Relaxed structures from a DFT study of interstitial Se inside the layer in free-standing monolayer GaSe

They can include metastable forms and reference structures, such as a clean host or a free molecule. Learned potentials proposed many of the starting structures, and made any amorphous part.

A slab (Ga72Se73, charge -2), relaxed in r2SCAN+rVV10:
145
Lattice="22.5035 0 0 -11.2517 19.4886 0 0 0 21" pbc="T T F"
Se 8.986 18.181 7.654
Se 0.106 2.305 7.897
Se -9.204 18.429 7.896
Se 1.934 5.552 8.04
Se -5.471 18.384 8.035
Se 3.853 2.223 8.114
Se 7.57 2.178 8.132
Se 16.895 5.392 8.146
Se 5.67 5.466 8.133
Se -3.751 8.656 8.145
Se -0.008 8.676 8.142
Se -5.63 11.913 8.145
Se 13.117 11.935 8.144
Se -3.741 15.142 8.14
Se 15.019 2.148 8.164
Se 18.805 2.101 8.219
Se 11.289 2.167 8.172
Se -1.861 5.389 8.163
Se 9.407 5.432 8.164
Se 13.146 5.416 8.169
Se 3.77 8.696 8.152
Se 7.521 8.693 8.172
Se 11.263 8.677 8.169
Se 15.007 8.664 8.167
Se -1.884 11.904 8.151
Se 1.857 11.902 8.162
Se 5.598 11.886 8.161
Se 9.369 11.933 8.163
Se -0.015 15.146 8.163
Se 3.699 15.128 8.164
Se 7.418 15.068 8.164
Se -7.515 15.183 8.16
Se 11.221 15.236 8.216
Se -1.835 18.405 8.151
Se 1.841 18.394 8.161
Se 5.505 18.379 8.164
Ga 1.893 3.338 9.177
Ga -9.391 16.44 9.248
Ga 9.259 16.406 9.215
Ga 7.585 19.304 9.215
Ga -7.407 19.455 9.168
Ga 7.538 -0.002 9.29
Ga -1.709 3.135 9.25
Ga 13.169 3.243 9.326
Ga 16.927 3.209 9.305
Ga 5.695 3.287 9.269
Ga 9.414 3.257 9.315
Ga -3.725 6.475 9.295
Ga 0.031 6.486 9.269
Ga 3.766 6.527 9.291
Ga 7.528 6.524 9.315
Ga 11.278 6.511 9.324
Ga 15.037 6.486 9.314
Ga -1.879 9.739 9.307
Ga 1.87 9.736 9.31
Ga -5.614 9.752 9.307
Ga 5.625 9.753 9.333
Ga 9.393 9.784 9.326
Ga 13.135 9.78 9.313
Ga -7.507 13.025 9.294
Ga -3.756 12.991 9.306
Ga -0.015 12.984 9.318
Ga 3.734 12.977 9.325
Ga 7.461 12.972 9.335
Ga 11.243 13.056 9.303
Ga -1.885 16.24 9.309
Ga 1.854 16.234 9.326
Ga 5.59 16.22 9.303
Ga -5.617 16.271 9.268
Ga 0.008 19.483 9.332
Ga 3.712 19.464 9.336
Ga 1.211 0.698 9.644
Se 10.511 19.064 10.305
Ga 3.652 0.027 11.597
Ga 1.848 3.163 11.607
Ga -1.783 3.163 11.692
Ga 16.903 3.219 11.728
Ga 5.666 3.272 11.691
Ga 9.394 3.252 11.745
Ga -3.736 6.477 11.722
Ga 0.036 6.463 11.706
Ga 3.734 6.478 11.724
Ga 7.513 6.511 11.746
Ga 15.031 6.487 11.747
Ga -1.879 9.732 11.737
Ga 1.866 9.724 11.742
Ga -5.616 9.751 11.738
Ga 13.133 9.775 11.746
Ga -7.512 13.017 11.72
Ga -3.764 12.997 11.736
Ga -0.019 12.982 11.749
Ga 11.238 13.03 11.726
Ga -1.898 16.244 11.742
Ga 5.583 16.217 11.739
Ga -5.637 16.291 11.704
Ga -9.405 16.365 11.69
Ga 9.275 16.351 11.702
Ga 7.545 19.347 11.703
Ga -3.776 19.485 11.723
Ga 13.156 3.242 11.758
Ga 11.27 6.507 11.754
Ga 5.615 9.74 11.761
Ga 9.385 9.774 11.758
Ga 3.732 12.974 11.758
Ga 7.471 12.973 11.759
Ga 1.85 16.234 11.759
Ga -0.01 19.482 11.76
Ga 3.718 19.473 11.759
Ga 11.111 19.41 12.503
Se 18.796 2.096 12.797
Se 3.768 2.177 12.77
Se -1.859 5.379 12.833
Se -7.525 15.192 12.831
Se 11.213 15.231 12.795
Se 7.514 2.171 12.884
Se 11.266 2.17 12.911
Se 15.022 2.159 12.921
Se 1.888 5.391 12.874
Se 5.637 5.423 12.884
Se 9.391 5.423 12.905
Se 13.145 5.419 12.908
Se 16.901 5.392 12.901
Se -3.751 8.648 12.895
Se -0.009 8.636 12.883
Se 3.742 8.644 12.9
Se 7.512 8.673 12.911
Se 11.265 8.676 12.908
Se 15.009 8.667 12.892
Se -5.639 11.919 12.894
Se -1.895 11.899 12.901
Se 1.85 11.888 12.907
Se 5.597 11.888 12.934
Se 9.38 11.931 12.92
Se 13.12 11.942 12.9
Se -0.032 15.147 12.907
Se 3.706 15.133 12.916
Se 7.445 15.12 12.899
Se -3.779 15.164 12.882
Se -5.645 18.432 12.867
Se -1.897 18.409 12.9
Se 1.841 18.393 12.935
Se 5.564 18.377 12.9
Se 0.048 2.286 13.096
Se -9.25 18.391 13.093
Se 9.107 18.251 13.346

A slab (Ga72Se73, charge +2), relaxed in HSE06:
145
Lattice="22.6561 0 0 -11.328 19.6207 0 0 0 21" pbc="T T F"
Se -9.214 18.666 7.399
Se 9.271 18.484 7.831
Se -0.004 2.215 8.07
Se 7.571 2.198 8.097
Se 11.33 2.188 8.112
Se 15.091 2.189 8.102
Se 18.853 2.184 8.118
Se -1.89 5.432 8.123
Se 1.884 5.436 8.116
Se 5.666 5.456 8.108
Se 9.441 5.461 8.111
Se 13.211 5.457 8.11
Se 16.983 5.455 8.109
Se -3.78 8.716 8.112
Se -0.006 8.711 8.112
Se 3.77 8.715 8.115
Se 7.549 8.729 8.113
Se 11.322 8.722 8.109
Se 15.099 8.723 8.114
Se -5.672 11.996 8.117
Se -1.896 11.988 8.114
Se 1.881 11.986 8.116
Se 5.656 11.991 8.11
Se 9.44 12.003 8.123
Se 13.203 11.979 8.082
Se -7.473 15.235 8.141
Se 11.196 15.244 8.063
Se -3.764 15.263 8.104
Se -0.001 15.261 8.112
Se 3.76 15.259 8.103
Se 7.531 15.263 8.135
Se -1.876 18.538 8.109
Se 1.886 18.533 8.107
Se 5.652 18.541 8.145
Se -5.628 18.561 8.121
Se 3.793 2.176 8.159
Ga -9.469 16.478 8.278
Ga 11.365 19.476 8.49
Ga -7.571 19.588 9.232
Ga 7.608 0.044 9.272
Ga 11.341 0.012 9.269
Ga 15.074 0.022 9.273
Ga 18.879 0.014 9.257
Ga 1.901 3.275 9.276
Ga 5.715 3.296 9.274
Ga 9.457 3.288 9.269
Ga 13.211 3.281 9.27
Ga 16.952 3.287 9.271
Ga 20.725 3.261 9.273
Ga -0.003 6.539 9.272
Ga 3.779 6.54 9.27
Ga 7.556 6.548 9.269
Ga 11.327 6.539 9.27
Ga 15.094 6.537 9.27
Ga 18.868 6.537 9.27
Ga -1.89 9.805 9.27
Ga 1.881 9.806 9.27
Ga 5.655 9.81 9.27
Ga 9.435 9.799 9.27
Ga 13.206 9.783 9.267
Ga 16.992 9.796 9.269
Ga 11.342 13.028 9.271
Ga 15.075 12.997 9.274
Ga -3.768 13.08 9.271
Ga -0.002 13.079 9.27
Ga 3.765 13.081 9.269
Ga 7.529 13.073 9.275
Ga 5.622 16.347 9.274
Ga -5.567 16.414 9.275
Ga -1.867 16.361 9.269
Ga 1.884 16.356 9.27
Ga 9.362 16.471 9.259
Se 12.02 18.363 10.5
Ga 7.608 0.044 11.726
Ga 11.341 0.012 11.729
Ga 15.074 0.022 11.726
Ga 18.879 0.014 11.742
Ga 1.901 3.275 11.723
Ga 5.715 3.296 11.725
Ga 9.457 3.288 11.729
Ga 13.211 3.281 11.729
Ga 16.952 3.287 11.728
Ga 20.725 3.262 11.726
Ga -0.003 6.54 11.727
Ga 3.779 6.54 11.728
Ga 7.556 6.548 11.729
Ga 11.327 6.539 11.728
Ga 15.094 6.537 11.729
Ga 18.868 6.537 11.728
Ga -1.89 9.805 11.727
Ga 1.881 9.806 11.728
Ga 5.655 9.81 11.728
Ga 9.435 9.799 11.728
Ga 13.206 9.783 11.73
Ga 16.992 9.796 11.728
Ga 11.342 13.029 11.727
Ga 15.074 12.998 11.721
Ga -3.768 13.08 11.725
Ga -0.003 13.079 11.727
Ga 3.765 13.081 11.729
Ga 7.528 13.073 11.723
Ga 5.621 16.347 11.725
Ga -5.569 16.414 11.721
Ga -1.867 16.361 11.728
Ga 1.883 16.356 11.728
Ga 9.362 16.471 11.74
Ga -7.572 19.588 11.767
Ga 11.365 19.478 12.51
Ga -9.471 16.479 12.722
Se 3.793 2.176 12.839
Se -0.004 2.216 12.93
Se 7.571 2.198 12.901
Se 11.33 2.188 12.887
Se 15.09 2.189 12.896
Se 18.852 2.184 12.881
Se -1.891 5.432 12.876
Se 1.884 5.436 12.883
Se 5.666 5.456 12.891
Se 9.441 5.461 12.887
Se 13.211 5.457 12.889
Se 16.983 5.455 12.89
Se -3.78 8.716 12.885
Se -0.007 8.712 12.886
Se 3.77 8.715 12.884
Se 7.549 8.729 12.886
Se 11.322 8.722 12.889
Se 15.099 8.724 12.884
Se -5.673 11.997 12.879
Se -1.896 11.988 12.883
Se 1.881 11.986 12.882
Se 5.656 11.991 12.888
Se 9.44 12.003 12.874
Se 13.203 11.98 12.915
Se -7.474 15.236 12.855
Se 11.195 15.243 12.937
Se -3.765 15.263 12.892
Se -0.001 15.261 12.885
Se 3.76 15.259 12.895
Se 7.531 15.263 12.863
Se -1.876 18.538 12.888
Se 1.886 18.533 12.891
Se 5.652 18.541 12.854
Se -5.628 18.56 12.876
Se 9.27 18.484 13.169
Se -9.214 18.667 13.601

A slab (Ga72Se73, charge +1, net moment 1 μB), relaxed in HSE06:
145
Lattice="22.6561 0 0 -11.328 19.6207 0 0 0 21" pbc="T T F"
Se 9.279 18.388 7.618
Se 0.043 2.379 7.74
Se -9.328 18.478 7.9
Se 7.561 2.183 8.109
Se 11.336 2.176 8.121
Se 15.112 2.177 8.098
Se 9.45 5.449 8.116
Se 13.224 5.447 8.118
Se 17.003 5.441 8.104
Se -1.881 5.451 8.139
Se 5.677 5.454 8.105
Se -3.775 8.716 8.117
Se 0.002 8.726 8.105
Se 3.777 8.718 8.112
Se 7.557 8.718 8.119
Se 11.333 8.716 8.116
Se 15.108 8.716 8.121
Se -5.67 11.992 8.116
Se -1.895 11.989 8.119
Se 1.883 11.983 8.119
Se 5.661 11.982 8.116
Se 9.442 11.981 8.104
Se 13.211 11.99 8.11
Se 3.753 15.239 8.094
Se 7.551 15.239 8.141
Se -7.57 15.268 8.141
Se -3.783 15.261 8.11
Se -0.009 15.258 8.121
Se -5.672 18.54 8.143
Se -1.891 18.529 8.116
Se 1.884 18.52 8.111
Se 3.784 2.19 8.152
Se 1.9 5.447 8.162
Se 11.307 15.276 8.176
Se 5.657 18.505 8.233
Ga 22.606 0.03 8.316
Se 18.936 2.171 8.256
Ga 7.696 19.535 9.149
Ga 9.418 16.45 9.242
Ga 3.75 0.004 9.264
Ga 7.562 0.012 9.274
Ga 15.058 0.021 9.276
Ga -1.734 3.247 9.257
Ga 1.847 3.235 9.251
Ga 5.697 3.291 9.275
Ga 9.447 3.274 9.271
Ga 13.22 3.272 9.27
Ga 16.96 3.288 9.278
Ga -3.778 6.542 9.275
Ga 3.806 6.55 9.276
Ga 7.563 6.539 9.271
Ga 11.334 6.539 9.272
Ga 15.111 6.536 9.27
Ga 0.003 6.566 9.276
Ga -5.661 9.812 9.272
Ga -1.886 9.809 9.271
Ga 1.889 9.803 9.271
Ga 5.664 9.802 9.271
Ga 9.446 9.804 9.271
Ga 13.216 9.808 9.271
Ga 7.556 13.045 9.274
Ga -3.782 13.082 9.271
Ga -0.006 13.074 9.272
Ga 3.769 13.064 9.27
Ga 11.321 13.053 9.275
Ga 15.096 13.07 9.273
Ga -5.661 16.345 9.275
Ga -1.898 16.348 9.272
Ga 1.881 16.338 9.271
Ga 5.634 16.264 9.277
Ga -9.455 16.393 9.266
Ga -0.005 19.616 9.271
Se 21.74 0.032 10.5
Ga 3.75 0.004 11.736
Ga 7.562 0.012 11.727
Ga 15.058 0.021 11.724
Ga -1.734 3.247 11.743
Ga 1.847 3.235 11.749
Ga 5.697 3.291 11.726
Ga 9.447 3.274 11.729
Ga 13.22 3.272 11.731
Ga 16.96 3.288 11.722
Ga -3.778 6.542 11.726
Ga 3.806 6.55 11.725
Ga 7.563 6.54 11.73
Ga 11.334 6.539 11.728
Ga 15.111 6.536 11.73
Ga 0.003 6.566 11.725
Ga -5.662 9.812 11.729
Ga -1.886 9.809 11.73
Ga 1.889 9.803 11.729
Ga 5.664 9.802 11.729
Ga 9.446 9.804 11.729
Ga 13.216 9.809 11.729
Ga 7.556 13.045 11.726
Ga -3.782 13.082 11.729
Ga -0.006 13.074 11.728
Ga 3.769 13.064 11.73
Ga 11.321 13.053 11.725
Ga 15.096 13.07 11.727
Ga -5.661 16.345 11.726
Ga -1.899 16.348 11.729
Ga 1.881 16.338 11.729
Ga 5.634 16.264 11.723
Ga -9.455 16.393 11.733
Ga -0.005 19.617 11.729
Ga 9.418 16.45 11.758
Ga 7.696 19.535 11.851
Ga 22.606 0.03 12.684
Se 18.936 2.171 12.745
Se 3.784 2.19 12.848
Se 1.9 5.447 12.839
Se 11.307 15.276 12.824
Se 5.656 18.505 12.767
Se 7.561 2.183 12.892
Se 11.336 2.176 12.879
Se 15.112 2.177 12.902
Se 9.45 5.449 12.885
Se 13.224 5.447 12.882
Se 17.003 5.441 12.896
Se -1.881 5.452 12.862
Se 5.677 5.454 12.896
Se -3.775 8.716 12.883
Se 0.002 8.726 12.895
Se 3.777 8.718 12.889
Se 7.557 8.718 12.881
Se 11.333 8.716 12.884
Se 15.108 8.716 12.879
Se -5.67 11.993 12.884
Se -1.895 11.989 12.882
Se 1.883 11.983 12.881
Se 5.661 11.982 12.885
Se 9.442 11.981 12.896
Se 13.211 11.991 12.891
Se 3.753 15.239 12.906
Se 7.551 15.239 12.859
Se -7.571 15.268 12.859
Se -3.783 15.261 12.891
Se -0.009 15.258 12.88
Se -5.672 18.54 12.858
Se -1.891 18.529 12.885
Se 1.884 18.52 12.89
Se -9.328 18.478 13.1
Se 0.043 2.379 13.261
Se 9.278 18.388 13.382

A slab (Ga72Se73, charge +1, net moment 1 μB), relaxed in HSE06:
145
Lattice="22.6561 0 0 -11.328 19.6207 0 0 0 21" pbc="T T F"
Se 0.269 2.334 7.357
Se 18.764 2.097 7.947
Se 9.311 18.47 7.943
Se 3.807 2.207 8.149
Se 7.567 2.183 8.109
Se 11.332 2.176 8.111
Se 15.106 2.177 8.139
Se 13.217 5.45 8.109
Se 16.982 5.438 8.106
Se -1.869 5.46 8.137
Se 1.928 5.463 8.146
Se 5.693 5.466 8.095
Se 9.453 5.453 8.113
Se -3.771 8.695 8.122
Se 0.002 8.714 8.104
Se 3.787 8.731 8.106
Se 7.562 8.73 8.113
Se 11.333 8.724 8.113
Se 15.105 8.717 8.117
Se -5.67 11.987 8.117
Se -1.897 11.98 8.114
Se 1.882 11.984 8.114
Se 5.664 11.997 8.111
Se 9.44 11.992 8.112
Se 13.213 11.994 8.118
Se 3.761 15.249 8.111
Se -7.571 15.278 8.123
Se -3.789 15.259 8.115
Se -0.012 15.254 8.117
Se 7.552 15.264 8.143
Se 11.312 15.258 8.111
Se -9.421 18.541 8.136
Se -5.669 18.536 8.108
Se -1.897 18.529 8.117
Se 1.87 18.523 8.112
Se 5.631 18.511 8.126
Ga -0.099 0.225 8.536
Ga -1.742 3.072 8.536
Ga 1.833 3.239 9.215
Ga 3.813 0.032 9.277
Ga 7.553 0.006 9.27
Ga 5.714 3.306 9.272
Ga 9.453 3.274 9.268
Ga 13.205 3.275 9.271
Ga 17.002 3.271 9.264
Ga 11.334 6.546 9.268
Ga 15.09 6.541 9.269
Ga 18.844 6.521 9.275
Ga 0.048 6.557 9.273
Ga 3.833 6.566 9.269
Ga 7.574 6.553 9.266
Ga -1.885 9.804 9.268
Ga 1.894 9.809 9.265
Ga 5.675 9.82 9.267
Ga 9.448 9.813 9.27
Ga 13.216 9.81 9.271
Ga 16.991 9.805 9.269
Ga -3.781 13.078 9.268
Ga -0.008 13.074 9.268
Ga 3.77 13.074 9.27
Ga 7.551 13.069 9.274
Ga 11.322 13.068 9.273
Ga 15.099 13.083 9.27
Ga -1.898 16.347 9.27
Ga 1.876 16.344 9.271
Ga 5.636 16.334 9.277
Ga 13.181 16.33 9.277
Ga -5.668 16.356 9.27
Ga 9.447 16.362 9.268
Ga -0.009 19.619 9.271
Ga 3.748 19.605 9.275
Ga 7.537 19.609 9.257
Se 21.611 1.569 10.502
Ga 3.813 0.032 11.721
Ga 7.553 0.006 11.729
Ga 5.714 3.306 11.721
Ga 9.453 3.274 11.726
Ga 13.205 3.274 11.725
Ga 17.003 3.27 11.734
Ga 11.334 6.545 11.725
Ga 15.09 6.54 11.727
Ga 18.844 6.52 11.721
Ga 0.048 6.557 11.717
Ga 3.833 6.565 11.719
Ga 7.573 6.552 11.724
Ga -1.885 9.803 11.724
Ga 1.894 9.808 11.724
Ga 5.674 9.819 11.725
Ga 9.448 9.812 11.727
Ga 13.216 9.81 11.729
Ga 16.991 9.804 11.727
Ga -3.781 13.077 11.725
Ga -0.008 13.073 11.724
Ga 3.769 13.073 11.727
Ga 7.551 13.068 11.728
Ga 11.321 13.067 11.731
Ga 15.099 13.082 11.728
Ga -1.898 16.347 11.726
Ga 1.876 16.343 11.729
Ga 5.636 16.333 11.728
Ga 13.181 16.329 11.724
Ga -5.668 16.356 11.726
Ga 9.446 16.362 11.739
Ga -0.01 19.618 11.728
Ga 3.747 19.605 11.726
Ga 7.537 19.608 11.746
Ga 1.832 3.238 11.78
Ga -0.099 0.225 12.468
Ga -1.742 3.072 12.466
Se 3.807 2.208 12.846
Se 1.928 5.464 12.845
Se 7.566 2.184 12.886
Se 11.331 2.177 12.885
Se 15.105 2.178 12.859
Se 13.216 5.45 12.886
Se 16.982 5.438 12.89
Se -1.868 5.462 12.858
Se 5.692 5.467 12.896
Se 9.451 5.454 12.88
Se -3.77 8.695 12.874
Se 0.003 8.714 12.886
Se 3.786 8.73 12.883
Se 7.56 8.728 12.88
Se 11.332 8.722 12.884
Se 15.106 8.716 12.882
Se -5.669 11.987 12.879
Se -1.896 11.979 12.879
Se 1.881 11.982 12.878
Se 5.662 11.994 12.885
Se 9.44 11.989 12.889
Se 13.214 11.992 12.883
Se 3.759 15.247 12.889
Se -7.57 15.278 12.875
Se -3.789 15.258 12.88
Se -0.013 15.252 12.879
Se 7.551 15.262 12.861
Se 11.313 15.257 12.893
Se -9.42 18.542 12.864
Se -5.669 18.535 12.889
Se -1.898 18.528 12.882
Se 1.869 18.523 12.889
Se 5.63 18.511 12.877
Se 18.763 2.098 13.054
Se 9.311 18.47 13.062
Se 0.271 2.336 13.643

A slab (Ga72Se73), relaxed in HSE06:
145
Lattice="22.6561 0 0 -11.328 19.6207 0 0 0 21" pbc="T T F"
Se 9.263 18.43 7.659
Se 0.033 2.363 7.784
Se -9.265 18.467 7.776
Se 7.564 2.187 8.108
Se 11.337 2.18 8.123
Se 15.116 2.172 8.113
Se 13.223 5.449 8.12
Se 16.999 5.436 8.109
Se 5.676 5.457 8.108
Se 9.45 5.456 8.12
Se -3.776 8.712 8.118
Se -0.003 8.717 8.109
Se 3.775 8.721 8.114
Se 7.557 8.729 8.123
Se 11.331 8.727 8.121
Se 15.105 8.72 8.126
Se -5.67 11.993 8.118
Se -1.896 11.985 8.122
Se 1.879 11.982 8.121
Se 5.658 11.988 8.12
Se 9.438 12.005 8.112
Se 13.208 12.004 8.109
Se 3.753 15.248 8.114
Se -3.78 15.259 8.109
Se -0.012 15.257 8.121
Se 7.525 15.251 8.125
Se -1.889 18.53 8.115
Se 1.883 18.526 8.12
Se 5.644 18.512 8.129
Se 18.916 2.137 8.198
Se 3.782 2.183 8.166
Se -1.886 5.427 8.153
Se 1.901 5.448 8.155
Se -7.571 15.274 8.154
Se 11.308 15.314 8.203
Se -5.663 18.543 8.158
Ga 0.012 0.006 8.317
Ga 9.386 16.48 9.248
Ga 7.639 19.512 9.247
Ga 7.57 0.015 9.275
Ga -1.797 3.203 9.259
Ga 1.843 3.237 9.255
Ga 5.696 3.288 9.274
Ga 9.451 3.275 9.271
Ga 13.232 3.267 9.271
Ga 16.996 3.262 9.276
Ga -0.003 6.549 9.275
Ga 7.563 6.547 9.271
Ga 11.338 6.546 9.272
Ga 15.115 6.533 9.271
Ga 18.873 6.532 9.274
Ga 3.799 6.551 9.274
Ga -5.661 9.812 9.271
Ga -1.89 9.804 9.271
Ga 1.883 9.803 9.271
Ga 5.661 9.814 9.272
Ga 9.445 9.827 9.271
Ga 13.216 9.824 9.271
Ga -3.783 13.082 9.271
Ga -0.007 13.076 9.273
Ga 3.767 13.075 9.273
Ga 7.546 13.083 9.275
Ga 11.322 13.086 9.276
Ga 15.095 13.079 9.274
Ga -5.658 16.342 9.276
Ga -1.897 16.349 9.272
Ga 1.878 16.345 9.273
Ga 5.638 16.333 9.277
Ga -9.452 16.469 9.26
Ga -7.61 19.596 9.254
Ga 0 19.616 9.272
Ga 3.775 19.614 9.276
Se 10.697 19.237 10.5
Ga 7.57 0.015 11.724
Ga -1.8 3.204 11.738
Ga 1.844 3.238 11.743
Ga 5.697 3.289 11.723
Ga 9.451 3.275 11.729
Ga 13.232 3.267 11.729
Ga 16.995 3.262 11.723
Ga -0.003 6.549 11.724
Ga 7.562 6.547 11.729
Ga 11.338 6.546 11.728
Ga 15.115 6.533 11.729
Ga 18.873 6.532 11.725
Ga 3.799 6.551 11.724
Ga -5.661 9.812 11.728
Ga -1.89 9.803 11.729
Ga 1.883 9.803 11.729
Ga 5.661 9.814 11.728
Ga 9.445 9.827 11.729
Ga 13.216 9.824 11.729
Ga -3.783 13.082 11.729
Ga -0.008 13.076 11.729
Ga 3.767 13.075 11.73
Ga 7.545 13.085 11.729
Ga 11.322 13.084 11.722
Ga 15.095 13.079 11.725
Ga -5.658 16.342 11.725
Ga -1.898 16.349 11.729
Ga 1.878 16.345 11.73
Ga 5.639 16.334 11.734
Ga -9.452 16.465 11.739
Ga -7.608 19.597 11.744
Ga 0 19.616 11.728
Ga 3.777 19.613 11.728
Ga 9.389 16.481 11.752
Ga 7.642 19.514 11.751
Ga 0.012 0.007 12.683
Se 18.915 2.137 12.801
Se 3.783 2.184 12.832
Se -1.887 5.428 12.846
Se 1.901 5.448 12.844
Se -7.571 15.273 12.847
Se 11.308 15.312 12.797
Se -5.663 18.543 12.842
Se 7.563 2.187 12.891
Se 11.337 2.18 12.877
Se 15.116 2.173 12.888
Se 13.223 5.45 12.88
Se 16.999 5.436 12.89
Se 5.676 5.456 12.89
Se 9.45 5.456 12.88
Se -3.776 8.712 12.882
Se -0.003 8.717 12.891
Se 3.775 8.72 12.886
Se 7.556 8.728 12.877
Se 11.331 8.727 12.879
Se 15.105 8.72 12.874
Se -5.67 11.993 12.882
Se -1.896 11.985 12.879
Se 1.879 11.981 12.88
Se 5.657 11.988 12.882
Se 9.439 12.004 12.889
Se 13.208 12.004 12.89
Se 3.752 15.247 12.89
Se -3.78 15.259 12.892
Se -0.012 15.257 12.881
Se 7.528 15.251 12.881
Se -1.889 18.53 12.885
Se 1.883 18.527 12.882
Se 5.646 18.514 12.876
Se 0.032 2.365 13.21
Se -9.265 18.466 13.219
Se 9.265 18.431 13.341

A slab (Ga72Se73), relaxed in HSE06:
145
Lattice="22.6561 0 0 -11.328 19.6207 0 0 0 21" pbc="T T F"
Se -9.267 18.427 7.658
Se -0.032 2.361 7.784
Se 9.263 18.463 7.777
Se 7.539 2.169 8.11
Se 11.318 2.177 8.122
Se 15.091 2.184 8.107
Se 5.656 5.433 8.109
Se 9.432 5.447 8.119
Se 13.205 5.453 8.118
Se 16.979 5.454 8.108
Se -3.776 8.718 8.113
Se 0.002 8.714 8.108
Se 3.776 8.71 8.116
Se 7.55 8.718 8.124
Se 11.324 8.724 8.12
Se 15.098 8.725 8.121
Se -5.659 11.985 8.118
Se -1.88 11.979 8.119
Se 1.896 11.982 8.12
Se 5.67 11.991 8.117
Se 9.447 12.001 8.107
Se 13.217 12.001 8.11
Se -7.53 15.249 8.123
Se -3.754 15.244 8.11
Se 0.011 15.254 8.119
Se 3.778 15.256 8.106
Se -5.648 18.51 8.127
Se -1.885 18.523 8.117
Se 1.887 18.527 8.113
Se 3.741 2.134 8.198
Se 18.873 2.18 8.166
Se -1.902 5.444 8.153
Se 1.885 5.425 8.151
Se 7.57 15.27 8.151
Se 11.347 15.31 8.202
Se 5.661 18.54 8.157
Ga 22.641 0.004 8.317
Ga -9.39 16.48 9.248
Ga -7.643 19.509 9.248
Ga 15.083 0.012 9.273
Ga -1.843 3.234 9.254
Ga 1.799 3.201 9.259
Ga 5.661 3.258 9.275
Ga 9.422 3.263 9.27
Ga 13.204 3.272 9.269
Ga 16.959 3.285 9.273
Ga 0.002 6.545 9.274
Ga 3.781 6.53 9.273
Ga 7.54 6.53 9.269
Ga 11.317 6.543 9.271
Ga 15.093 6.544 9.269
Ga 18.857 6.547 9.273
Ga -5.662 9.81 9.27
Ga -1.884 9.8 9.269
Ga 1.889 9.8 9.269
Ga 5.66 9.809 9.27
Ga 9.439 9.821 9.269
Ga 13.21 9.824 9.27
Ga -7.547 13.081 9.273
Ga -3.768 13.073 9.27
Ga 0.006 13.073 9.27
Ga 3.781 13.08 9.269
Ga 7.561 13.076 9.273
Ga 11.333 13.082 9.275
Ga -5.64 16.33 9.271
Ga -1.88 16.342 9.27
Ga 1.896 16.346 9.269
Ga 5.656 16.338 9.273
Ga 9.45 16.462 9.259
Ga -3.777 19.611 9.273
Ga -0.003 19.613 9.27
Ga 7.607 19.593 9.254
Se -10.698 19.244 10.5
Ga 15.083 0.012 11.722
Ga -1.843 3.233 11.743
Ga 1.799 3.201 11.739
Ga 5.661 3.258 11.722
Ga 9.422 3.264 11.728
Ga 13.204 3.272 11.727
Ga 16.959 3.285 11.723
Ga 0.002 6.545 11.723
Ga 3.781 6.53 11.724
Ga 7.54 6.53 11.728
Ga 11.317 6.543 11.726
Ga 15.093 6.544 11.727
Ga 18.857 6.547 11.723
Ga -5.662 9.81 11.727
Ga -1.884 9.8 11.727
Ga 1.889 9.8 11.727
Ga 5.66 9.809 11.727
Ga 9.439 9.821 11.728
Ga 13.21 9.824 11.728
Ga -7.546 13.081 11.726
Ga -3.768 13.072 11.727
Ga 0.006 13.073 11.726
Ga 3.781 13.08 11.727
Ga 7.561 13.076 11.724
Ga 11.333 13.083 11.722
Ga -5.64 16.33 11.728
Ga -1.88 16.342 11.727
Ga 1.896 16.346 11.727
Ga 5.656 16.338 11.722
Ga 9.451 16.462 11.738
Ga -3.777 19.611 11.725
Ga -0.003 19.613 11.727
Ga 7.608 19.593 11.742
Ga -9.389 16.48 11.751
Ga -7.643 19.509 11.751
Ga 22.642 0.004 12.684
Se 3.741 2.134 12.801
Se 18.872 2.18 12.83
Se -1.902 5.444 12.843
Se 1.885 5.425 12.846
Se 7.57 15.27 12.845
Se 11.346 15.31 12.796
Se 5.661 18.54 12.838
Se 7.539 2.169 12.887
Se 11.318 2.177 12.875
Se 15.091 2.184 12.89
Se 5.656 5.433 12.889
Se 9.432 5.447 12.878
Se 13.205 5.453 12.879
Se 16.979 5.453 12.889
Se -3.776 8.717 12.884
Se 0.002 8.714 12.888
Se 3.776 8.71 12.881
Se 7.55 8.718 12.873
Se 11.324 8.724 12.877
Se 15.098 8.725 12.876
Se -5.659 11.985 12.88
Se -1.88 11.979 12.878
Se 1.896 11.982 12.877
Se 5.67 11.991 12.879
Se 9.447 12.001 12.89
Se 13.216 12.001 12.887
Se -7.529 15.249 12.876
Se -3.754 15.244 12.888
Se 0.011 15.254 12.878
Se 3.778 15.256 12.89
Se -5.647 18.51 12.872
Se -1.885 18.523 12.88
Se 1.887 18.527 12.884
Se -0.033 2.361 13.214
Se 9.262 18.463 13.22
Se -9.266 18.427 13.342
